Relaxed point defects in NbTcBe4 (F-43m)

Each is one defect in a periodic cell, named by the atoms that it adds and removes. Nearby atoms may have rearranged, and its site needn't be the most stable one. Unless it was free, the lattice is the bulk crystal's, which may come from another functional.

One interstitial H atom (Be16HNb4Tc4), relaxed in r2SCAN with the lattice free:
25
Lattice="0.0035 -0.0121 6.3352 -0.0035 -6.3352 0.0121 6.354 -6.3196 -6.3196" pbc="T T T"
Be 5.56 -5.541 -3.94
Nb 6.34 -9.489 -3.162
Be 3.966 -8.697 -2.371
Be 5.56 -7.117 -2.364
H 3.13 -4.932 -1.755
Tc 4.84 -11.081 -1.557
Tc 1.6 -1.591 -1.582
Be 5.565 -8.725 -0.777
Be 3.97 -7.149 -0.764
Be 2.306 -5.618 -0.704
Nb 6.344 -6.352 0.023
Nb 3.176 -3.176 0.001
Be 5.565 -10.301 0.8
Be 2.39 -7.146 0.813
Be 3.969 -5.561 0.816
Be 0.793 -2.394 0.784
Tc 4.756 -7.927 1.598
Tc 1.6 -4.76 1.587
Be 3.97 -10.289 2.376
Be 2.39 -8.712 2.379
Be 0.793 -7.129 2.396
Nb 3.166 -6.348 3.177
Be 2.31 -3.893 3.894
Be 0.781 -5.562 3.963
Be 0.791 -3.97 5.555
